Relaxed structures: Fm-3m Co2MnSi(111) on P63mc ZnS(0001)A [4H polytype]

4 cells of Co2MnSi(111) on 4 of ZnS(0001)A, with [1-10] along [11-20]; the film is strained by −3.7% and −3.7% in the plane and +4.0% along its normal. The learned potential PET-MAD placed the film on the substrate, for up to three pairs of terminations. DFT then relaxed up to 6 Å on each side of the interface, with the rest of the substrate held and the rest of the film rigid, and the same atoms of each slab alone.

The interface (32 Co, 16 Mn, 32 S, 16 Si and 32 Zn atoms), relaxed in r2SCAN+rVV10:
128
Lattice="7.5918 0 0 -3.7959 6.5747 0 0 0 50.4" pbc="T T F"
S 3.794 2.159 6.739
S -1.864 5.505 6.742
S 1.863 5.505 6.742
Zn 3.795 0.009 7.619
Zn 2.279 3.515 7.675
Zn 5.309 3.516 7.673
Zn 3.794 6.139 7.674
S -0.002 0.02 9.938
S -1.886 3.282 9.938
S 1.881 3.282 9.937
S 3.795 0.003 9.965
Zn 1.915 1.089 10.723
Zn 5.675 1.089 10.722
Zn -0.002 4.406 10.722
Zn 3.793 4.387 10.734
S 1.898 1.096 13.055
S 5.694 1.096 13.055
S 0 4.383 13.055
S 3.796 4.383 13.055
Zn 0 0 13.834
Zn 3.796 0 13.834
Zn -1.898 3.287 13.834
Zn 1.898 3.287 13.834
S 0 0 16.157
S 3.796 0 16.157
S -1.898 3.287 16.157
S 1.898 3.287 16.157
Zn 0 2.192 16.936
Zn 3.796 2.192 16.936
Zn -1.898 5.479 16.936
Zn 1.898 5.479 16.936
S 0 2.192 19.267
S 3.796 2.192 19.267
S -1.898 5.479 19.267
S 1.898 5.479 19.267
Zn 0 0 20.047
Zn 3.796 0 20.047
Zn -1.898 3.287 20.047
Zn 1.898 3.287 20.047
S 0 0 22.37
S 3.796 0 22.37
S -1.898 3.287 22.37
S 1.898 3.287 22.37
Zn 1.898 1.096 23.149
Zn 5.694 1.096 23.149
Zn 0 4.383 23.149
Zn 3.796 4.383 23.149
S 1.896 1.087 25.477
S 5.691 1.093 25.486
S -0.008 4.384 25.477
S 3.799 4.384 25.477
Zn 1.896 3.285 26.206
Zn 5.692 3.285 26.258
Zn -0.003 6.572 26.259
Zn 3.794 6.572 26.259
S 1.892 3.281 28.538
S 5.687 3.28 28.587
S -0.007 6.569 28.588
S 3.789 6.569 28.588
Zn -1.905 5.472 29.468
Zn 0.063 2.226 29.557
Zn 3.72 2.227 29.56
Zn 1.891 5.392 29.556
S 5.686 1.088 31.021
Mn 1.891 3.281 31.229
Mn -1.894 3.475 31.169
Mn -3.632 6.472 31.168
Mn -0.172 6.464 31.167
Co -0.094 2.133 32.143
Co 3.881 2.133 32.142
Co 1.893 5.576 32.142
Co -1.903 5.47 32.268
Si 1.895 1.1 32.866
Si 0.006 4.371 32.881
Si 3.781 4.369 32.868
Si 5.688 1.089 33.301
Co 1.893 3.279 33.704
Co -1.903 3.3 33.775
Co -3.783 6.558 33.772
Co -0.024 6.557 33.774
Mn 0.01 2.191 34.614
Mn 3.776 2.192 34.615
Mn -1.906 5.472 34.646
Mn 1.894 5.454 34.613
Co 1.892 1.086 35.455
Co 5.688 1.087 35.536
Co -0.008 4.377 35.455
Co 3.791 4.375 35.456
Si 1.891 3.279 36.253
Si 5.688 3.289 36.268
Si -0.015 6.561 36.269
Si 3.798 6.561 36.268
Co -0.006 2.183 37.079
Co 3.789 2.183 37.079
Co -1.904 5.47 37.079
Co 1.892 5.47 37.079
Mn 1.892 1.087 37.916
Mn 5.688 1.087 37.916
Mn -0.006 4.375 37.916
Mn 3.789 4.375 37.916
Co 1.892 3.279 38.752
Co 5.688 3.279 38.752
Co -0.006 6.566 38.752
Co 3.79 6.566 38.752
Si -0.006 2.183 39.589
Si 3.789 2.183 39.589
Si -1.904 5.47 39.589
Si 1.892 5.47 39.589
Co 1.892 1.087 40.426
Co 5.688 1.087 40.426
Co -0.006 4.375 40.426
Co 3.789 4.375 40.426
Mn 1.892 3.279 41.263
Mn 5.688 3.279 41.263
Mn -0.006 6.566 41.263
Mn 3.79 6.566 41.263
Co -0.006 2.183 42.1
Co 3.789 2.183 42.1
Co -1.904 5.47 42.1
Co 1.892 5.47 42.1
Si 1.892 1.087 42.937
Si 5.688 1.087 42.937
Si -0.006 4.375 42.937
Si 3.789 4.375 42.937
Co 1.892 3.279 43.774
Co 5.688 3.279 43.774
Co -0.006 6.566 43.774
Co 3.79 6.566 43.774

The strained slab of Fm-3m Co2MnSi(111) alone (32 Co, 16 Mn and 16 Si atoms), relaxed in r2SCAN+rVV10:
64
Lattice="7.5918 0 0 -3.7959 6.5747 0 0 0 25.6" pbc="T T F"
Mn 1.909 1.094 6.466
Mn 5.705 1.094 6.466
Mn 0.011 4.382 6.466
Mn 3.807 4.381 6.466
Co 0.009 0 7.521
Co 3.805 -0.001 7.521
Co -1.889 3.287 7.521
Co 1.907 3.287 7.521
Si 0.009 2.191 8.304
Si 3.805 2.191 8.304
Si -1.889 5.479 8.304
Si 1.907 5.479 8.304
Co 1.907 1.095 9.075
Co 5.703 1.095 9.075
Co 0.009 4.383 9.075
Co 3.805 4.383 9.075
Mn -1.889 3.287 9.939
Mn 1.907 3.287 9.939
Mn -3.787 6.574 9.939
Mn 0.009 6.574 9.939
Co 0.01 2.191 10.779
Co 3.805 2.191 10.779
Co -1.888 5.478 10.779
Co 1.908 5.478 10.779
Si 1.907 1.095 11.574
Si 5.703 1.095 11.574
Si 0.009 4.383 11.574
Si 3.805 4.383 11.574
Co 0.009 0 12.382
Co 3.805 0 12.382
Co -1.889 3.287 12.382
Co 1.907 3.287 12.382
Mn 0.009 2.191 13.219
Mn 3.805 2.191 13.219
Mn -1.889 5.478 13.219
Mn 1.907 5.478 13.219
Co 1.907 1.095 14.055
Co 5.703 1.095 14.055
Co 0.009 4.383 14.055
Co 3.805 4.383 14.055
Si 0.009 0 14.892
Si 3.805 0 14.892
Si -1.889 3.287 14.892
Si 1.907 3.287 14.892
Co 0.009 2.191 15.729
Co 3.805 2.191 15.729
Co -1.889 5.478 15.729
Co 1.907 5.478 15.729
Mn 1.907 1.095 16.566
Mn 5.703 1.095 16.566
Mn 0.009 4.383 16.566
Mn 3.805 4.383 16.566
Co 0.009 0 17.403
Co 3.805 0 17.403
Co -1.889 3.287 17.403
Co 1.907 3.287 17.403
Si 0.009 2.191 18.24
Si 3.805 2.191 18.24
Si -1.889 5.478 18.24
Si 1.907 5.478 18.24
Co 1.907 1.095 19.077
Co 5.703 1.095 19.077
Co 0.009 4.383 19.077
Co 3.805 4.383 19.077

The interface (32 Co, 16 Mn, 32 S, 16 Si and 32 Zn atoms), relaxed in r2SCAN+rVV10:
128
Lattice="7.5918 0 0 -3.7959 6.5747 0 0 0 50.4" pbc="T T F"
S -1.9 3.336 6.731
S -3.764 6.56 6.729
S -0.039 6.561 6.732
Zn -1.901 5.486 7.618
Zn -0.384 1.977 7.66
Zn 4.178 1.977 7.66
Zn 1.894 5.923 7.662
S 0.001 2.197 9.931
S 3.793 2.196 9.932
S 1.897 5.48 9.933
S -1.899 5.483 9.973
Zn -1.899 3.304 10.724
Zn 1.897 3.291 10.709
Zn -3.784 6.572 10.724
Zn -0.013 6.571 10.724
S 0 0 13.048
S 3.796 0 13.048
S -1.898 3.287 13.048
S 1.898 3.287 13.048
Zn 1.898 1.096 13.827
Zn 5.694 1.096 13.827
Zn 0 4.383 13.827
Zn 3.796 4.383 13.827
S 1.898 1.096 16.158
S 5.694 1.096 16.158
S 0 4.383 16.158
S 3.796 4.383 16.158
Zn 0 0 16.937
Zn 3.796 0 16.937
Zn -1.898 3.287 16.937
Zn 1.898 3.287 16.937
S 0 0 19.26
S 3.796 0 19.26
S -1.898 3.287 19.26
S 1.898 3.287 19.26
Zn 0 2.192 20.039
Zn 3.796 2.192 20.039
Zn -1.898 5.479 20.039
Zn 1.898 5.479 20.039
S 0 2.192 22.37
S 3.796 2.192 22.37
S -1.898 5.479 22.37
S 1.898 5.479 22.37
Zn 0 0 23.149
Zn 3.796 0 23.149
Zn -1.898 3.287 23.149
Zn 1.898 3.287 23.149
S 0.004 0.007 25.476
S -1.887 3.282 25.475
S 1.895 3.282 25.476
S 0.004 6.573 25.472
Zn 3.8 4.382 26.202
Zn 1.908 1.091 26.257
Zn 5.692 1.091 26.256
Zn 0.004 4.388 26.255
S 3.806 4.38 28.538
S 1.909 1.094 28.591
S 5.705 1.095 28.589
S 0.009 4.378 28.588
Zn 0.013 6.569 29.478
Zn 1.977 3.328 29.558
Zn 5.634 3.325 29.558
Zn 3.807 6.494 29.551
S 0.01 2.19 31.025
Mn 2.073 0.993 31.17
Mn 5.547 0.988 31.172
Mn 3.808 4.382 31.23
Mn 0.014 4.569 31.175
Co 0.012 0.098 32.148
Co -1.797 3.232 32.146
Co 1.821 3.232 32.146
Co 0.014 6.571 32.272
Si 3.81 2.199 32.868
Si -1.893 5.469 32.877
Si 1.92 5.469 32.88
Si 0.012 2.188 33.303
Co 3.808 4.38 33.707
Co 1.929 1.082 33.777
Co 5.688 1.083 33.778
Co 0.012 4.399 33.779
Mn 1.926 3.291 34.617
Mn 5.689 3.292 34.617
Mn -3.783 6.555 34.617
Mn 0.011 6.572 34.648
Co 0.011 2.189 35.542
Co 3.807 2.187 35.461
Co -1.885 5.477 35.459
Co 1.907 5.477 35.457
Si 1.917 1.088 36.272
Si 5.696 1.087 36.272
Si 0.011 4.391 36.272
Si 3.807 4.381 36.257
Co -1.887 3.285 37.081
Co 1.909 3.285 37.081
Co -3.785 6.572 37.081
Co 0.011 6.572 37.081
Mn 0.011 2.189 37.918
Mn 3.807 2.189 37.918
Mn -1.887 5.476 37.918
Mn 1.909 5.476 37.918
Co 1.909 1.093 38.755
Co 5.705 1.093 38.755
Co 0.011 4.38 38.755
Co 3.807 4.38 38.755
Si -1.887 3.285 39.592
Si 1.909 3.285 39.592
Si -3.785 6.572 39.592
Si 0.011 6.572 39.592
Co 0.011 2.189 40.428
Co 3.807 2.189 40.428
Co -1.887 5.476 40.428
Co 1.909 5.476 40.428
Mn 1.909 1.093 41.265
Mn 5.705 1.093 41.265
Mn 0.011 4.38 41.265
Mn 3.807 4.38 41.265
Co -1.887 3.285 42.102
Co 1.909 3.285 42.102
Co -3.785 6.572 42.102
Co 0.011 6.572 42.102
Si 0.011 2.189 42.939
Si 3.807 2.189 42.939
Si -1.887 5.476 42.939
Si 1.909 5.476 42.939
Co 1.909 1.093 43.776
Co 5.705 1.093 43.776
Co 0.011 4.38 43.776
Co 3.807 4.38 43.776

The interface (32 Co, 16 Mn, 32 S, 16 Si and 32 Zn atoms), relaxed in r2SCAN+rVV10:
128
Lattice="7.5918 0 0 -3.7959 6.5747 0 0 0 50.4" pbc="T T F"
S -1.9 3.336 6.742
S -3.764 6.56 6.741
S -0.039 6.561 6.743
Zn -1.901 5.486 7.629
Zn -0.384 1.977 7.671
Zn 4.178 1.977 7.672
Zn 1.894 5.923 7.673
S 0.001 2.197 9.942
S 3.793 2.196 9.943
S 1.897 5.48 9.944
S -1.899 5.483 9.984
Zn -1.899 3.304 10.735
Zn 1.897 3.291 10.72
Zn -3.784 6.572 10.736
Zn -0.013 6.571 10.736
S 0 0 13.059
S 3.796 0 13.059
S -1.898 3.287 13.059
S 1.898 3.287 13.059
Zn 1.898 1.096 13.838
Zn 5.694 1.096 13.838
Zn 0 4.383 13.838
Zn 3.796 4.383 13.838
S 1.898 1.096 16.169
S 5.694 1.096 16.169
S 0 4.383 16.169
S 3.796 4.383 16.169
Zn 0 0 16.948
Zn 3.796 0 16.948
Zn -1.898 3.287 16.948
Zn 1.898 3.287 16.948
S 0 0 19.272
S 3.796 0 19.272
S -1.898 3.287 19.272
S 1.898 3.287 19.272
Zn 0 2.192 20.051
Zn 3.796 2.192 20.051
Zn -1.898 5.479 20.051
Zn 1.898 5.479 20.051
S 0 2.192 22.381
S 3.796 2.192 22.381
S -1.898 5.479 22.381
S 1.898 5.479 22.381
Zn 0 0 23.161
Zn 3.796 0 23.161
Zn -1.898 3.287 23.161
Zn 1.898 3.287 23.161
S 3.836 0.019 25.47
S 7.557 0.02 25.471
S 5.697 3.244 25.47
S 1.899 3.287 25.533
Zn 1.901 1.008 26.228
Zn -0.074 4.426 26.237
Zn 3.874 4.425 26.229
Zn 5.697 1.094 26.403
Zn 1.913 3.279 28.375
S 1.896 0.968 28.553
S -0.09 4.436 28.558
S 3.905 4.451 28.554
S 5.682 1.105 28.731
Zn 7.588 0.004 29.883
Zn -1.896 3.326 29.872
Zn -0.03 6.558 29.871
S 1.854 3.316 30.767
Co 1.889 1.148 31.023
Co 5.666 1.115 30.983
Co 3.749 4.37 31.024
Co -0.002 4.387 31.069
Mn -1.925 5.497 31.809
Mn -0.051 2.184 31.893
Mn 3.807 2.188 31.916
Mn 1.881 5.531 31.893
Co 3.766 0.004 32.735
Co 7.584 0.007 32.731
Co -1.914 3.316 32.735
Co 1.879 3.301 32.881
Si 5.676 1.109 33.507
Si 1.881 1.084 33.561
Si -0.039 4.408 33.567
Si 3.8 4.408 33.561
Co -0.014 2.204 34.368
Co 3.778 2.205 34.376
Co -1.916 5.492 34.352
Co 1.883 5.489 34.368
Mn 3.783 0.011 35.193
Mn 7.575 0.013 35.193
Mn 5.68 3.297 35.193
Mn 1.882 3.299 35.251
Co 1.884 1.099 36.043
Co 5.679 1.107 36.036
Co -0.02 4.398 36.045
Co 3.788 4.397 36.043
Si -0.013 2.202 36.828
Si 3.783 2.202 36.828
Si -1.911 5.489 36.828
Si 1.885 5.489 36.828
Co 3.783 0.011 37.665
Co 7.579 0.011 37.665
Co 1.885 3.298 37.665
Co 5.681 3.298 37.665
Mn 1.885 1.106 38.502
Mn 5.681 1.106 38.502
Mn -0.013 4.394 38.502
Mn 3.783 4.394 38.502
Co -0.013 2.202 39.339
Co 3.783 2.202 39.339
Co -1.911 5.489 39.339
Co 1.885 5.489 39.339
Si 3.783 0.011 40.176
Si 7.579 0.011 40.176
Si 1.885 3.298 40.176
Si 5.681 3.298 40.176
Co 1.885 1.106 41.013
Co 5.681 1.106 41.013
Co -0.013 4.394 41.013
Co 3.783 4.394 41.013
Mn -0.013 2.202 41.85
Mn 3.783 2.202 41.85
Mn -1.911 5.489 41.85
Mn 1.885 5.489 41.85
Co 3.783 0.011 42.687
Co 7.579 0.011 42.687
Co 1.885 3.298 42.687
Co 5.681 3.298 42.687
Si 1.885 1.106 43.523
Si 5.681 1.106 43.523
Si -0.013 4.394 43.523
Si 3.783 4.394 43.523

The strained slab of Fm-3m Co2MnSi(111) alone (32 Co, 16 Mn and 16 Si atoms), relaxed in r2SCAN+rVV10:
64
Lattice="7.5918 0 0 -3.7959 6.5747 0 0 0 25.6" pbc="T T F"
Co 1.896 1.103 6.644
Co 5.691 1.103 6.644
Co -0.002 4.39 6.644
Co 3.793 4.39 6.644
Mn -0.002 2.198 7.495
Mn 3.794 2.198 7.495
Mn -1.9 5.486 7.495
Mn 1.896 5.486 7.495
Co -0.002 0.007 8.316
Co 3.793 0.007 8.316
Co -1.9 3.294 8.316
Co 1.896 3.294 8.316
Si 1.895 1.103 9.082
Si 5.691 1.103 9.082
Si -0.003 4.39 9.082
Si 3.793 4.39 9.082
Co -0.003 2.199 9.939
Co 3.793 2.199 9.939
Co -1.901 5.486 9.939
Co 1.895 5.486 9.939
Mn -0.002 0.007 10.759
Mn 3.793 0.007 10.759
Mn -1.901 3.294 10.759
Mn 1.895 3.294 10.759
Co 1.895 1.103 11.596
Co 5.691 1.103 11.596
Co -0.003 4.39 11.596
Co 3.793 4.39 11.596
Si -0.003 2.199 12.382
Si 3.793 2.199 12.382
Si -1.901 5.486 12.382
Si 1.895 5.486 12.382
Co -0.003 0.007 13.219
Co 3.793 0.007 13.219
Co -1.901 3.294 13.219
Co 1.895 3.294 13.219
Mn 1.895 1.103 14.055
Mn 5.691 1.103 14.055
Mn -0.003 4.39 14.055
Mn 3.793 4.39 14.055
Co -0.003 2.199 14.892
Co 3.793 2.199 14.892
Co -1.901 5.486 14.892
Co 1.895 5.486 14.892
Si -0.003 0.007 15.729
Si 3.793 0.007 15.729
Si -1.901 3.294 15.729
Si 1.895 3.294 15.729
Co 1.895 1.103 16.566
Co 5.691 1.103 16.566
Co -0.003 4.39 16.566
Co 3.793 4.39 16.566
Mn -0.003 2.199 17.403
Mn 3.793 2.199 17.403
Mn -1.901 5.486 17.403
Mn 1.895 5.486 17.403
Co -0.003 0.007 18.24
Co 3.793 0.007 18.24
Co -1.901 3.294 18.24
Co 1.895 3.294 18.24
Si 1.895 1.103 19.077
Si 5.691 1.103 19.077
Si -0.003 4.39 19.077
Si 3.793 4.39 19.077
